Tetragonal ScTaBi from first principles

ScTaBi was built from ScZrBi (I4/mmm; itself a constructed crystal) by replacing Zr by Ta.

We optimised the atoms and lattice with plane-wave r2SCAN in VASP, keeping the symmetry. For comparison we relaxed it with PBEsol (GPAW), the machine-learned potential PET-OMAD-S and optPBE-vdW (VASP).

Computing times, on virtual CPUs of a shared Intel Xeon server
Method | k-points | One run
r2SCAN (VASP) | 8×8×8 | not given
r2SCAN (GPAW) | 8×8×8 | 8 min on 8 CPUs
PBEsol (GPAW) | 8×8×8 | 1.9 min on 8 CPUs
optPBE-vdW (VASP) | 8×8×8 | not given
MS2 (VASP) | 8×8×8 | not given
PET-OMAD-S | n/a | under 1 s on 1 CPU
One run is the wall time to compute the 6-atom cell from scratch, at fixed geometry with those k-points, plus any analysis of its bands, orbitals and charges, which differs between methods.

optPBE-vdW is a nonlocal van der Waals functional whose exchange was fitted to molecular dimers. The density of states is a broadened average over interpolated bands, and can be 20% or more from the value at the Fermi level itself.

Method | Formation energy (eV/atom) | Volume per atom (Å³) | Bulk modulus (GPa) | Density of states at E_F (states/eV per atom)
r2SCAN | −0.301 | 22.18 | n/a | 0.63
PBEsol | −0.300 | 21.56 | n/a | 0.65
PET-OMAD-S | −0.288 | 21.56 | 100 | n/a
optPBE-vdW | −0.215 | 22.57 | n/a | 0.71

It has no band gap in r2SCAN, and the states at the Fermi level are mainly Sc d and Ta d.

At 0 K, PET-OMAD-S finds no imaginary vibration in a supercell of 24 atoms.

The crystal is tetragonal (I4/mmm). Its primitive cell in extended XYZ format, in Å:
6
Lattice="-2.9382 0 -2.9382 2.9382 0 -2.9382 -2.9382 -7.7073 0" pbc="T T T"
Sc 0 -5.22 -2.938
Sc -2.938 -2.487 -2.938
Ta -1.469 0 -1.469
Ta 1.469 0 -1.469
Bi 0 -2.206 -2.938
Bi -2.938 -5.501 -2.938